Relaxed structures from a DFT study of an adlayer of atomic F on N/Ti-terminated TiN(100)

They can include metastable forms and reference structures, such as a clean host or a free molecule. Learned potentials proposed many of the starting structures, and made any amorphous part.

A slab (F8N48Ti48), relaxed in rev-vdW-DF2 with the first 48 atoms held:
104
Lattice="10.7848 0 0 -4.148 9.9552 0 0 0 22.5" pbc="T T F"
N 0.01 0 6
Ti 2.084 0.415 6
N 4.158 0.83 6
Ti 6.232 1.244 6
N 8.306 1.659 6
Ti -0.405 2.074 6
N 1.669 2.489 6
Ti 3.743 2.904 6
N 5.817 3.318 6
Ti 7.891 3.733 6
N -0.82 4.148 6
Ti 1.254 4.563 6
N 3.328 4.978 6
Ti 5.402 5.392 6
N 7.476 5.807 6
Ti -1.234 6.222 6
N 0.84 6.637 6
Ti 2.914 7.052 6
N 4.988 7.466 6
Ti 7.062 7.881 6
N -1.649 8.296 6
Ti 0.425 8.711 6
N 2.499 9.126 6
Ti 4.573 9.54 6
Ti 0.01 0 8.115
N 2.084 0.415 8.115
Ti 4.158 0.83 8.115
N 6.232 1.244 8.115
Ti 8.306 1.659 8.115
N -0.405 2.074 8.115
Ti 1.669 2.489 8.115
N 3.743 2.904 8.115
Ti 5.817 3.318 8.115
N 7.891 3.733 8.115
Ti -0.82 4.148 8.115
N 1.254 4.563 8.115
Ti 3.328 4.978 8.115
N 5.402 5.392 8.115
Ti 7.476 5.807 8.115
N -1.234 6.222 8.115
Ti 0.84 6.637 8.115
N 2.914 7.052 8.115
Ti 4.988 7.466 8.115
N 7.062 7.881 8.115
Ti -1.649 8.296 8.115
N 0.425 8.711 8.115
Ti 2.499 9.126 8.115
N 4.573 9.54 8.115
Ti 2.082 0.444 10.216
Ti 6.234 1.215 10.216
Ti -0.394 2.042 10.216
Ti 3.716 2.894 10.216
Ti 7.891 3.732 10.207
Ti 1.289 4.566 10.216
Ti 5.402 5.391 10.207
Ti -1.234 6.223 10.207
Ti 2.88 7.049 10.216
Ti 7.063 7.882 10.207
Ti 0.453 8.721 10.216
Ti 4.562 9.573 10.216
N 4.158 0.83 10.262
N 8.306 1.663 10.264
N 1.665 2.492 10.27
N 5.812 3.311 10.254
N -0.812 4.143 10.255
N 3.332 4.979 10.264
N 7.476 5.807 10.253
N 0.836 6.636 10.264
N 4.98 7.471 10.255
N -1.644 8.304 10.254
N 2.503 9.123 10.27
N -4.138 9.952 10.264
Ti 5.824 3.328 12.222
Ti -0.83 4.155 12.222
Ti 4.998 7.459 12.222
Ti -1.655 8.286 12.222
N 2.086 0.407 12.295
N 6.23 1.253 12.295
N -0.411 2.077 12.295
N 3.752 2.905 12.295
N 7.89 3.744 12.3
N 1.249 4.568 12.295
N 5.412 5.395 12.3
N -1.245 6.22 12.3
N 2.919 7.047 12.295
N 7.063 7.871 12.3
N 0.417 8.709 12.295
N 4.579 9.538 12.295
Ti 1.666 2.491 12.548
Ti 2.502 9.123 12.548
Ti 4.158 0.83 12.561
Ti 8.307 1.663 12.556
Ti 3.331 4.98 12.556
Ti 7.476 5.807 12.567
Ti 0.837 6.634 12.556
Ti -4.139 9.952 12.556
F 4.158 0.83 14.329
F 8.293 1.744 14.325
F 1.618 2.523 14.315
F 3.411 4.998 14.325
F 7.476 5.808 14.345
F 0.757 6.617 14.324
F 2.55 9.092 14.314
F 6.66 9.871 14.324

A slab (F8N48Ti48), relaxed in rev-vdW-DF2 with the first 48 atoms held:
104
Lattice="10.7848 0 0 -4.148 9.9552 0 0 0 22.5" pbc="T T F"
N 0.01 0 6
Ti 2.084 0.415 6
N 4.158 0.83 6
Ti 6.232 1.244 6
N 8.306 1.659 6
Ti -0.405 2.074 6
N 1.669 2.489 6
Ti 3.743 2.904 6
N 5.817 3.318 6
Ti 7.891 3.733 6
N -0.82 4.148 6
Ti 1.254 4.563 6
N 3.328 4.978 6
Ti 5.402 5.392 6
N 7.476 5.807 6
Ti -1.234 6.222 6
N 0.84 6.637 6
Ti 2.914 7.052 6
N 4.988 7.466 6
Ti 7.062 7.881 6
N -1.649 8.296 6
Ti 0.425 8.711 6
N 2.499 9.126 6
Ti 4.573 9.54 6
Ti 0.01 0 8.115
N 2.084 0.415 8.115
Ti 4.158 0.83 8.115
N 6.232 1.244 8.115
Ti 8.306 1.659 8.115
N -0.405 2.074 8.115
Ti 1.669 2.489 8.115
N 3.743 2.904 8.115
Ti 5.817 3.318 8.115
N 7.891 3.733 8.115
Ti -0.82 4.148 8.115
N 1.254 4.563 8.115
Ti 3.328 4.978 8.115
N 5.402 5.392 8.115
Ti 7.476 5.807 8.115
N -1.234 6.222 8.115
Ti 0.84 6.637 8.115
N 2.914 7.052 8.115
Ti 4.988 7.466 8.115
N 7.062 7.881 8.115
Ti -1.649 8.296 8.115
N 0.425 8.711 8.115
Ti 2.499 9.126 8.115
N 4.573 9.54 8.115
Ti 2.057 0.407 10.216
Ti 6.232 1.244 10.207
Ti -0.377 2.082 10.216
Ti 3.74 2.932 10.216
Ti 7.891 3.733 10.207
Ti 1.258 4.535 10.216
Ti 5.375 5.385 10.216
Ti -1.234 6.222 10.207
Ti 2.941 7.06 10.216
Ti 7.058 7.91 10.216
Ti 0.425 8.711 10.207
Ti 4.576 9.512 10.216
N 0.005 0.004 10.269
N 4.152 0.834 10.254
N 8.313 1.655 10.254
N 1.675 2.485 10.269
N 5.815 3.32 10.258
N -0.818 4.147 10.258
N 3.323 4.981 10.27
N 7.47 5.812 10.254
N 0.846 6.633 10.254
N 4.993 7.463 10.27
N -1.651 8.297 10.258
N 2.501 9.124 10.258
Ti 4.169 0.823 12.222
Ti 8.295 1.666 12.222
Ti 7.487 5.799 12.222
Ti 0.829 6.644 12.222
N 2.094 0.407 12.296
N 6.232 1.244 12.299
N -0.415 2.082 12.296
N 3.755 2.898 12.297
N 7.891 3.733 12.298
N 1.243 4.569 12.296
N 5.413 5.384 12.296
N -1.234 6.222 12.298
N 2.904 7.061 12.296
N 7.073 7.875 12.296
N 0.425 8.711 12.299
N 4.561 9.546 12.297
Ti 0.007 0.003 12.55
Ti 1.671 2.487 12.549
Ti 3.325 4.979 12.548
Ti 4.992 7.464 12.548
Ti 5.816 3.319 12.564
Ti -0.818 4.148 12.562
Ti -1.65 8.297 12.562
Ti 2.5 9.124 12.565
F 10.746 0.032 14.315
F 1.718 2.457 14.314
F 5.867 3.286 14.336
F -0.869 4.181 14.334
F 3.279 5.011 14.313
F 5.036 7.433 14.313
F -1.601 8.263 14.335
F 2.448 9.159 14.337

A slab (F8N48Ti48), relaxed in rev-vdW-DF2 with the first 48 atoms held:
104
Lattice="10.7848 0 0 -4.148 9.9552 0 0 0 22.5" pbc="T T F"
N 0.01 0 6
Ti 2.084 0.415 6
N 4.158 0.83 6
Ti 6.232 1.244 6
N 8.306 1.659 6
Ti -0.405 2.074 6
N 1.669 2.489 6
Ti 3.743 2.904 6
N 5.817 3.318 6
Ti 7.891 3.733 6
N -0.82 4.148 6
Ti 1.254 4.563 6
N 3.328 4.978 6
Ti 5.402 5.392 6
N 7.476 5.807 6
Ti -1.234 6.222 6
N 0.84 6.637 6
Ti 2.914 7.052 6
N 4.988 7.466 6
Ti 7.062 7.881 6
N -1.649 8.296 6
Ti 0.425 8.711 6
N 2.499 9.126 6
Ti 4.573 9.54 6
Ti 0.01 0 8.115
N 2.084 0.415 8.115
Ti 4.158 0.83 8.115
N 6.232 1.244 8.115
Ti 8.306 1.659 8.115
N -0.405 2.074 8.115
Ti 1.669 2.489 8.115
N 3.743 2.904 8.115
Ti 5.817 3.318 8.115
N 7.891 3.733 8.115
Ti -0.82 4.148 8.115
N 1.254 4.563 8.115
Ti 3.328 4.978 8.115
N 5.402 5.392 8.115
Ti 7.476 5.807 8.115
N -1.234 6.222 8.115
Ti 0.84 6.637 8.115
N 2.914 7.052 8.115
Ti 4.988 7.466 8.115
N 7.062 7.881 8.115
Ti -1.649 8.296 8.115
N 0.425 8.711 8.115
Ti 2.499 9.126 8.115
N 4.573 9.54 8.115
Ti 2.037 0.438 10.203
Ti 6.268 1.258 10.212
Ti -0.404 2.04 10.216
Ti 3.742 2.942 10.212
Ti 7.854 3.725 10.212
Ti 1.291 4.57 10.211
Ti 5.41 5.355 10.212
Ti -1.236 6.225 10.206
Ti 2.882 7.039 10.216
Ti 7.065 7.881 10.206
N -1.644 8.304 10.248
Ti 0.465 8.677 10.203
Ti 4.566 9.577 10.211
N 4.158 0.829 10.263
N 8.31 1.666 10.27
N 1.668 2.493 10.262
N 5.813 3.313 10.27
N -0.819 4.142 10.262
N 3.333 4.984 10.27
N 7.475 5.805 10.255
N 0.838 6.63 10.267
N 4.982 7.465 10.262
N 2.503 9.126 10.262
N -4.144 9.951 10.267
Ti 4.156 0.825 12.214
Ti -0.819 4.157 12.221
Ti 4.998 7.47 12.221
Ti -1.658 8.284 12.215
N 2.098 0.406 12.306
N 6.223 1.237 12.29
N -0.4 2.079 12.295
N 3.739 2.892 12.29
N 7.9 3.744 12.296
N 1.244 4.562 12.297
N 5.409 5.404 12.296
N -1.242 6.22 12.293
N 2.916 7.059 12.295
N 7.062 7.874 12.293
N 0.412 8.72 12.306
N 4.576 9.53 12.297
Ti 8.312 1.662 12.55
Ti 5.813 3.314 12.549
Ti 3.327 4.985 12.55
Ti 1.671 2.488 12.554
Ti 7.476 5.806 12.565
Ti 0.832 6.639 12.551
Ti 2.498 9.126 12.554
Ti -4.134 9.95 12.551
F 8.346 1.708 14.315
F 1.674 2.489 14.324
F 5.784 3.269 14.314
F 3.358 5.034 14.315
F 7.506 5.851 14.337
F 0.746 6.621 14.321
F 2.497 9.13 14.324
F 6.668 9.863 14.321

A slab (F8N48Ti48), relaxed in rev-vdW-DF2 with the first 48 atoms held:
104
Lattice="10.7848 0 0 -4.148 9.9552 0 0 0 22.5" pbc="T T F"
N 0.01 0 6
Ti 2.084 0.415 6
N 4.158 0.83 6
Ti 6.232 1.244 6
N 8.306 1.659 6
Ti -0.405 2.074 6
N 1.669 2.489 6
Ti 3.743 2.904 6
N 5.817 3.318 6
Ti 7.891 3.733 6
N -0.82 4.148 6
Ti 1.254 4.563 6
N 3.328 4.978 6
Ti 5.402 5.392 6
N 7.476 5.807 6
Ti -1.234 6.222 6
N 0.84 6.637 6
Ti 2.914 7.052 6
N 4.988 7.466 6
Ti 7.062 7.881 6
N -1.649 8.296 6
Ti 0.425 8.711 6
N 2.499 9.126 6
Ti 4.573 9.54 6
Ti 0.01 0 8.115
N 2.084 0.415 8.115
Ti 4.158 0.83 8.115
N 6.232 1.244 8.115
Ti 8.306 1.659 8.115
N -0.405 2.074 8.115
Ti 1.669 2.489 8.115
N 3.743 2.904 8.115
Ti 5.817 3.318 8.115
N 7.891 3.733 8.115
Ti -0.82 4.148 8.115
N 1.254 4.563 8.115
Ti 3.328 4.978 8.115
N 5.402 5.392 8.115
Ti 7.476 5.807 8.115
N -1.234 6.222 8.115
Ti 0.84 6.637 8.115
N 2.914 7.052 8.115
Ti 4.988 7.466 8.115
N 7.062 7.881 8.115
Ti -1.649 8.296 8.115
N 0.425 8.711 8.115
Ti 2.499 9.126 8.115
N 4.573 9.54 8.115
Ti 2.046 0.409 10.212
Ti 6.276 1.215 10.202
Ti -0.405 2.074 10.231
Ti 3.7 2.933 10.202
Ti 7.93 3.739 10.212
Ti 1.253 4.532 10.217
Ti 5.411 5.395 10.205
Ti -1.268 6.218 10.215
Ti 2.914 7.052 10.206
Ti 7.095 7.885 10.215
Ti 0.417 8.709 10.205
Ti 4.574 9.571 10.217
N 0.005 0 10.269
N 4.156 0.836 10.255
N 8.312 1.664 10.271
N 1.664 2.484 10.271
N 5.819 3.312 10.255
N -0.814 4.148 10.269
N 3.325 4.982 10.26
N 7.474 5.807 10.263
N 0.834 6.629 10.255
N 4.993 7.474 10.255
N -1.647 8.297 10.263
N 2.502 9.122 10.26
Ti 4.162 0.821 12.215
Ti 5.813 3.328 12.215
Ti 0.848 6.647 12.222
Ti 4.979 7.456 12.222
N 2.095 0.411 12.291
N 6.215 1.248 12.305
N -0.405 2.074 12.298
N 3.761 2.9 12.305
N 7.881 3.737 12.291
N 1.262 4.572 12.297
N 5.397 5.391 12.292
N -1.23 6.227 12.294
N 2.914 7.052 12.302
N 7.058 7.876 12.294
N 0.43 8.713 12.292
N 4.565 9.531 12.297
Ti 8.299 1.665 12.551
Ti 1.676 2.483 12.551
Ti -0.814 4.155 12.559
Ti 3.33 4.979 12.557
Ti 7.472 5.808 12.555
Ti -1.645 8.295 12.555
Ti 2.497 9.124 12.557
Ti -4.143 9.949 12.559
F 8.246 1.702 14.318
F 1.729 2.446 14.318
F -0.783 4.205 14.322
F 3.369 5.027 14.332
F 7.389 5.795 14.324
F -1.562 8.309 14.324
F 2.458 9.076 14.332
F 6.611 9.899 14.322

A slab (F10N48Ti48), relaxed in rev-vdW-DF2 with the first 48 atoms held:
106
Lattice="10.7848 0 0 -4.148 9.9552 0 0 0 22.5" pbc="T T F"
N 0.01 0 6
Ti 2.084 0.415 6
N 4.158 0.83 6
Ti 6.232 1.244 6
N 8.306 1.659 6
Ti -0.405 2.074 6
N 1.669 2.489 6
Ti 3.743 2.904 6
N 5.817 3.318 6
Ti 7.891 3.733 6
N -0.82 4.148 6
Ti 1.254 4.563 6
N 3.328 4.978 6
Ti 5.402 5.392 6
N 7.476 5.807 6
Ti -1.234 6.222 6
N 0.84 6.637 6
Ti 2.914 7.052 6
N 4.988 7.466 6
Ti 7.062 7.881 6
N -1.649 8.296 6
Ti 0.425 8.711 6
N 2.499 9.126 6
Ti 4.573 9.54 6
Ti 0.01 0 8.115
N 2.084 0.415 8.115
Ti 4.158 0.83 8.115
N 6.232 1.244 8.115
Ti 8.306 1.659 8.115
N -0.405 2.074 8.115
Ti 1.669 2.489 8.115
N 3.743 2.904 8.115
Ti 5.817 3.318 8.115
N 7.891 3.733 8.115
Ti -0.82 4.148 8.115
N 1.254 4.563 8.115
Ti 3.328 4.978 8.115
N 5.402 5.392 8.115
Ti 7.476 5.807 8.115
N -1.234 6.222 8.115
Ti 0.84 6.637 8.115
N 2.914 7.052 8.115
Ti 4.988 7.466 8.115
N 7.062 7.881 8.115
Ti -1.649 8.296 8.115
N 0.425 8.711 8.115
Ti 2.499 9.126 8.115
N 4.573 9.54 8.115
Ti 2.048 0.4 10.207
Ti 6.275 1.249 10.208
Ti -0.405 2.035 10.207
Ti 3.743 2.942 10.207
Ti 7.848 3.728 10.208
Ti 1.29 4.578 10.207
Ti 5.4 5.395 10.229
Ti -1.247 6.264 10.208
Ti 2.917 7.051 10.229
Ti 7.059 7.882 10.229
Ti 0.437 8.669 10.208
Ti 4.575 9.538 10.229
N 4.159 0.829 10.265
N 8.311 1.659 10.262
N 1.669 2.489 10.252
N 5.812 3.319 10.262
N -0.82 4.148 10.265
N 3.333 4.985 10.271
N 7.474 5.809 10.259
N 0.842 6.632 10.262
N 4.988 7.466 10.266
N -1.651 8.301 10.262
N 2.501 9.124 10.259
N -4.143 9.948 10.271
Ti 4.157 0.83 12.213
Ti -0.819 4.147 12.213
N 2.096 0.421 12.282
N 6.223 1.242 12.281
N -0.404 2.088 12.282
N 3.742 2.889 12.282
N 7.9 3.736 12.281
N 1.242 4.556 12.282
N 5.407 5.39 12.285
N -1.233 6.213 12.281
N 2.91 7.055 12.285
N 7.065 7.877 12.285
N 0.424 8.72 12.281
N 4.568 9.542 12.285
Ti 0.01 0.001 12.551
Ti 8.309 1.665 12.554
Ti 1.669 2.489 12.554
Ti 5.814 3.312 12.554
Ti 3.328 4.977 12.551
Ti 7.482 5.803 12.562
Ti 0.835 6.631 12.554
Ti 4.988 7.466 12.569
Ti -1.645 8.302 12.554
Ti 2.493 9.13 12.562
F 0.012 0.003 14.307
F 8.34 1.714 14.312
F 1.669 2.489 14.316
F 5.783 3.263 14.312
F 3.326 4.974 14.307
F 7.533 5.769 14.319
F 0.802 6.584 14.312
F 4.987 7.466 14.321
F -1.611 8.349 14.312
F 2.442 9.163 14.319

A slab (F10N48Ti48), relaxed in rev-vdW-DF2 with the first 48 atoms held:
106
Lattice="10.7848 0 0 -4.148 9.9552 0 0 0 22.5" pbc="T T F"
N 0.01 0 6
Ti 2.084 0.415 6
N 4.158 0.83 6
Ti 6.232 1.244 6
N 8.306 1.659 6
Ti -0.405 2.074 6
N 1.669 2.489 6
Ti 3.743 2.904 6
N 5.817 3.318 6
Ti 7.891 3.733 6
N -0.82 4.148 6
Ti 1.254 4.563 6
N 3.328 4.978 6
Ti 5.402 5.392 6
N 7.476 5.807 6
Ti -1.234 6.222 6
N 0.84 6.637 6
Ti 2.914 7.052 6
N 4.988 7.466 6
Ti 7.062 7.881 6
N -1.649 8.296 6
Ti 0.425 8.711 6
N 2.499 9.126 6
Ti 4.573 9.54 6
Ti 0.01 0 8.115
N 2.084 0.415 8.115
Ti 4.158 0.83 8.115
N 6.232 1.244 8.115
Ti 8.306 1.659 8.115
N -0.405 2.074 8.115
Ti 1.669 2.489 8.115
N 3.743 2.904 8.115
Ti 5.817 3.318 8.115
N 7.891 3.733 8.115
Ti -0.82 4.148 8.115
N 1.254 4.563 8.115
Ti 3.328 4.978 8.115
N 5.402 5.392 8.115
Ti 7.476 5.807 8.115
N -1.234 6.222 8.115
Ti 0.84 6.637 8.115
N 2.914 7.052 8.115
Ti 4.988 7.466 8.115
N 7.062 7.881 8.115
Ti -1.649 8.296 8.115
N 0.425 8.711 8.115
Ti 2.499 9.126 8.115
N 4.573 9.54 8.115
Ti 2.08 0.451 10.208
Ti 6.236 1.207 10.208
Ti -0.403 2.076 10.228
Ti 3.708 2.892 10.208
Ti 7.926 3.744 10.208
Ti 1.253 4.56 10.228
Ti 5.399 5.429 10.207
Ti -1.231 6.185 10.208
Ti 2.915 7.054 10.228
Ti 7.026 7.87 10.207
Ti 0.46 8.721 10.208
Ti 4.571 9.538 10.228
N 0.008 0.001 10.259
N 4.158 0.829 10.254
N 8.307 1.658 10.259
N 1.662 2.493 10.27
N 5.817 3.318 10.266
N -0.813 4.143 10.27
N 3.327 4.978 10.259
N 7.476 5.807 10.254
N 0.841 6.635 10.259
N 4.981 7.471 10.27
N -1.649 8.296 10.266
N 2.506 9.121 10.27
Ti 5.817 3.317 12.213
Ti -1.649 8.296 12.213
N 2.09 0.402 12.282
N 6.225 1.256 12.283
N -0.409 2.068 12.284
N 3.757 2.902 12.282
N 7.877 3.734 12.282
N 1.258 4.568 12.284
N 5.408 5.38 12.282
N -1.241 6.233 12.283
N 2.91 7.045 12.284
N 7.075 7.879 12.282
N 0.411 8.711 12.282
N 4.576 9.545 12.284
Ti 4.158 0.829 12.557
Ti 8.301 1.662 12.562
Ti 1.67 2.487 12.551
Ti -0.822 4.149 12.55
Ti 3.333 4.974 12.562
Ti 7.476 5.806 12.557
Ti 0.834 6.639 12.562
Ti 4.989 7.464 12.55
Ti 2.497 9.126 12.551
Ti -4.134 9.951 12.562
F 4.157 0.828 14.319
F 8.253 1.693 14.319
F 1.672 2.485 14.307
F -0.823 4.149 14.306
F 3.381 4.941 14.319
F 7.476 5.805 14.319
F 0.786 6.671 14.319
F 4.99 7.463 14.306
F 2.495 9.127 14.307
F -4.085 9.919 14.319

A slab (F10N48Ti48), relaxed in rev-vdW-DF2 with the first 48 atoms held:
106
Lattice="10.7848 0 0 -4.148 9.9552 0 0 0 22.5" pbc="T T F"
N 0.01 0 6
Ti 2.084 0.415 6
N 4.158 0.83 6
Ti 6.232 1.244 6
N 8.306 1.659 6
Ti -0.405 2.074 6
N 1.669 2.489 6
Ti 3.743 2.904 6
N 5.817 3.318 6
Ti 7.891 3.733 6
N -0.82 4.148 6
Ti 1.254 4.563 6
N 3.328 4.978 6
Ti 5.402 5.392 6
N 7.476 5.807 6
Ti -1.234 6.222 6
N 0.84 6.637 6
Ti 2.914 7.052 6
N 4.988 7.466 6
Ti 7.062 7.881 6
N -1.649 8.296 6
Ti 0.425 8.711 6
N 2.499 9.126 6
Ti 4.573 9.54 6
Ti 0.01 0 8.115
N 2.084 0.415 8.115
Ti 4.158 0.83 8.115
N 6.232 1.244 8.115
Ti 8.306 1.659 8.115
N -0.405 2.074 8.115
Ti 1.669 2.489 8.115
N 3.743 2.904 8.115
Ti 5.817 3.318 8.115
N 7.891 3.733 8.115
Ti -0.82 4.148 8.115
N 1.254 4.563 8.115
Ti 3.328 4.978 8.115
N 5.402 5.392 8.115
Ti 7.476 5.807 8.115
N -1.234 6.222 8.115
Ti 0.84 6.637 8.115
N 2.914 7.052 8.115
Ti 4.988 7.466 8.115
N 7.062 7.881 8.115
Ti -1.649 8.296 8.115
N 0.425 8.711 8.115
Ti 2.499 9.126 8.115
N 4.573 9.54 8.115
Ti 2.123 0.473 10.192
Ti 6.221 1.254 10.228
Ti -0.419 2.124 10.206
Ti 3.747 2.909 10.231
Ti 7.878 3.74 10.228
Ti 1.267 4.556 10.228
Ti 5.399 5.387 10.231
Ti -1.22 6.172 10.206
Ti 2.925 7.042 10.228
Ti 7.023 7.823 10.192
Ti 0.476 8.716 10.206
Ti 4.521 9.535 10.206
N 0.009 0.001 10.26
N 4.163 0.833 10.264
N 8.303 1.661 10.258
N 1.67 2.495 10.264
N 5.816 3.319 10.267
N -0.82 4.148 10.269
N 3.329 4.977 10.267
N 7.476 5.801 10.264
N 0.843 6.635 10.258
N 4.982 7.463 10.264
N -1.648 8.295 10.26
N 2.499 9.126 10.269
Ti 0.01 0 12.202
Ti -1.649 8.296 12.202
N 2.073 0.398 12.289
N 6.232 1.246 12.285
N -0.403 2.06 12.277
N 3.74 2.9 12.287
N 7.89 3.733 12.285
N 1.256 4.564 12.285
N 5.405 5.396 12.287
N -1.236 6.236 12.277
N 2.913 7.05 12.285
N 7.073 7.898 12.289
N 0.412 8.707 12.277
N 4.586 9.544 12.277
Ti -0.82 4.148 12.549
Ti 2.499 9.126 12.549
Ti 4.152 0.822 12.557
Ti 8.311 1.656 12.562
Ti 1.665 2.48 12.557
Ti 5.819 3.317 12.57
Ti 3.327 4.979 12.57
Ti 7.481 5.816 12.557
Ti 0.835 6.64 12.562
Ti 4.994 7.474 12.557
F 4.117 0.768 14.315
F 8.364 1.621 14.318
F 1.628 2.427 14.315
F 5.823 3.315 14.323
F -0.82 4.148 14.305
F 3.322 4.982 14.323
F 7.517 5.87 14.315
F 0.781 6.676 14.318
F 5.029 7.529 14.315
F 2.499 9.126 14.305

A slab (F12N48Ti48), relaxed in rev-vdW-DF2 with the first 48 atoms held:
108
Lattice="10.7848 0 0 -4.148 9.9552 0 0 0 22.5" pbc="T T F"
N 0.01 0 6
Ti 2.084 0.415 6
N 4.158 0.83 6
Ti 6.232 1.244 6
N 8.306 1.659 6
Ti -0.405 2.074 6
N 1.669 2.489 6
Ti 3.743 2.904 6
N 5.817 3.318 6
Ti 7.891 3.733 6
N -0.82 4.148 6
Ti 1.254 4.563 6
N 3.328 4.978 6
Ti 5.402 5.392 6
N 7.476 5.807 6
Ti -1.234 6.222 6
N 0.84 6.637 6
Ti 2.914 7.052 6
N 4.988 7.466 6
Ti 7.062 7.881 6
N -1.649 8.296 6
Ti 0.425 8.711 6
N 2.499 9.126 6
Ti 4.573 9.54 6
Ti 0.01 0 8.115
N 2.084 0.415 8.115
Ti 4.158 0.83 8.115
N 6.232 1.244 8.115
Ti 8.306 1.659 8.115
N -0.405 2.074 8.115
Ti 1.669 2.489 8.115
N 3.743 2.904 8.115
Ti 5.817 3.318 8.115
N 7.891 3.733 8.115
Ti -0.82 4.148 8.115
N 1.254 4.563 8.115
Ti 3.328 4.978 8.115
N 5.402 5.392 8.115
Ti 7.476 5.807 8.115
N -1.234 6.222 8.115
Ti 0.84 6.637 8.115
N 2.914 7.052 8.115
Ti 4.988 7.466 8.115
N 7.062 7.881 8.115
Ti -1.649 8.296 8.115
N 0.425 8.711 8.115
Ti 2.499 9.126 8.115
N 4.573 9.54 8.115
Ti 2.084 0.415 10.23
Ti 6.232 1.244 10.23
Ti -0.405 2.074 10.23
Ti 3.743 2.904 10.23
Ti 7.891 3.733 10.23
Ti 1.254 4.563 10.23
Ti 5.402 5.392 10.23
Ti -1.234 6.222 10.23
Ti 2.914 7.052 10.23
Ti 7.062 7.881 10.23
Ti 0.425 8.711 10.23
Ti 4.573 9.54 10.23
N 0.01 0 10.26
N 4.158 0.83 10.26
N 8.306 1.659 10.26
N 1.669 2.489 10.26
N 5.817 3.318 10.26
N -0.82 4.148 10.26
N 3.328 4.978 10.26
N 7.476 5.807 10.26
N 0.84 6.637 10.26
N 4.988 7.466 10.26
N -1.649 8.296 10.26
N 2.499 9.126 10.26
N 2.084 0.414 12.275
N 6.232 1.244 12.276
N -0.405 2.074 12.275
N 3.743 2.903 12.276
N 7.891 3.733 12.275
N 1.254 4.563 12.276
N 5.402 5.392 12.275
N -1.234 6.222 12.276
N 2.914 7.051 12.276
N 7.062 7.881 12.276
N 0.425 8.711 12.275
N 4.573 9.54 12.276
Ti 0.01 0 12.566
Ti 4.158 0.829 12.565
Ti 8.306 1.659 12.565
Ti 1.669 2.488 12.565
Ti 5.817 3.318 12.566
Ti -0.819 4.148 12.566
Ti 3.329 4.978 12.565
Ti 7.477 5.806 12.565
Ti 0.839 6.637 12.565
Ti 4.988 7.466 12.565
Ti -1.649 8.296 12.565
Ti 2.499 9.125 12.565
F 4.158 0.83 14.315
F 8.306 1.658 14.315
F 1.669 2.488 14.315
F 5.816 3.317 14.315
F -0.819 4.147 14.315
F 3.328 4.977 14.315
F 7.476 5.807 14.315
F 0.84 6.635 14.315
F 4.988 7.467 14.315
F -1.65 8.296 14.315
F 2.499 9.125 14.315
F -4.138 9.954 14.315

A slab (F16N48Ti48), relaxed in rev-vdW-DF2 with the first 48 atoms held:
112
Lattice="10.7848 0 0 -4.148 9.9552 0 0 0 22.5" pbc="T T F"
N 0.01 0 6
Ti 2.084 0.415 6
N 4.158 0.83 6
Ti 6.232 1.244 6
N 8.306 1.659 6
Ti -0.405 2.074 6
N 1.669 2.489 6
Ti 3.743 2.904 6
N 5.817 3.318 6
Ti 7.891 3.733 6
N -0.82 4.148 6
Ti 1.254 4.563 6
N 3.328 4.978 6
Ti 5.402 5.392 6
N 7.476 5.807 6
Ti -1.234 6.222 6
N 0.84 6.637 6
Ti 2.914 7.052 6
N 4.988 7.466 6
Ti 7.062 7.881 6
N -1.649 8.296 6
Ti 0.425 8.711 6
N 2.499 9.126 6
Ti 4.573 9.54 6
Ti 0.01 0 8.115
N 2.084 0.415 8.115
Ti 4.158 0.83 8.115
N 6.232 1.244 8.115
Ti 8.306 1.659 8.115
N -0.405 2.074 8.115
Ti 1.669 2.489 8.115
N 3.743 2.904 8.115
Ti 5.817 3.318 8.115
N 7.891 3.733 8.115
Ti -0.82 4.148 8.115
N 1.254 4.563 8.115
Ti 3.328 4.978 8.115
N 5.402 5.392 8.115
Ti 7.476 5.807 8.115
N -1.234 6.222 8.115
Ti 0.84 6.637 8.115
N 2.914 7.052 8.115
Ti 4.988 7.466 8.115
N 7.062 7.881 8.115
Ti -1.649 8.296 8.115
N 0.425 8.711 8.115
Ti 2.499 9.126 8.115
N 4.573 9.54 8.115
N 0.009 0.01 10.232
Ti 2.068 0.414 10.24
N 4.162 0.816 10.243
N 8.3 1.664 10.223
N 3.333 4.979 10.21
N 7.46 5.81 10.244
Ti -1.267 6.216 10.236
N -1.647 8.291 10.248
Ti 0.458 8.706 10.246
N 2.518 9.124 10.224
Ti 6.256 1.225 10.309
Ti -0.42 2.073 10.281
N 1.668 2.488 10.272
Ti 3.749 2.905 10.267
N 5.816 3.314 10.295
Ti 7.869 3.726 10.289
N -0.82 4.153 10.258
Ti 1.293 4.563 10.264
Ti 5.388 5.389 10.313
N 0.841 6.632 10.259
Ti 2.937 7.065 10.329
N 4.984 7.481 10.314
Ti 7.04 7.886 10.271
Ti 4.572 9.572 10.378
N 2.098 0.391 12.234
N -0.413 2.108 12.238
N 3.741 2.833 12.227
N 1.296 4.572 12.248
N 6.17 1.216 12.27
N 7.908 3.752 12.285
N 5.359 5.38 12.272
N -1.286 6.217 12.271
N 2.88 7.045 12.311
N 7.074 7.923 12.258
N 0.444 8.691 12.283
N 4.675 9.632 12.309
Ti 4.15 0.774 12.534
Ti -0.839 4.164 12.54
Ti 0.817 6.611 12.548
Ti -1.643 8.273 12.535
Ti 1.672 2.495 12.723
Ti 5.786 3.287 12.716
Ti 5.045 7.491 12.764
Ti 0.081 0.101 12.87
Ti 7.446 5.853 12.89
Ti 8.215 1.685 13.091
Ti 3.332 4.857 13.106
Ti 2.515 9.021 13.155
F 1.024 1.442 14.174
F 6.824 2.74 14.22
F 2.316 3.461 14.233
F 4.794 3.912 14.222
F 6.055 6.739 14.197
F 4.049 8.094 14.238
F 7.367 0.411 14.335
F 4.102 0.893 14.29
F -0.547 4.108 14.263
F 0.633 6.417 14.275
F -1.686 8.287 14.292
F 9.187 1.86 14.548
F 8.012 5.422 14.49
F 6.388 9.354 14.45
F 3.223 5.728 14.619
F 1.635 8.629 14.614
